Relaxed crystal structures

CdC2O2N2H6I2 (P-1), relaxed in r2SCAN+rVV10:
{"group": "P-1", "cell": {"a": 4.169, "b": 7.424, "c": 8.236, "alpha": 115.99, "beta": 95.72, "gamma": 95.55}, "sites": [["Cd", "1a", 0, 0, 0], ["C", "2i", 0.1669, 0.8, 0.2707], ["O", "2i", 0.0273, 0.9349, 0.2556], ["N", "2i", 0.2216, 0.7854, 0.4244], ["H", "2i", 0.1427, 0.8819, 0.5408], ["H", "2i", 0.2556, 0.6856, 0.1536], ["H", "2i", 0.3272, 0.6688, 0.4252], ["I", "2i", 0.4227, 0.6902, 0.816]]}
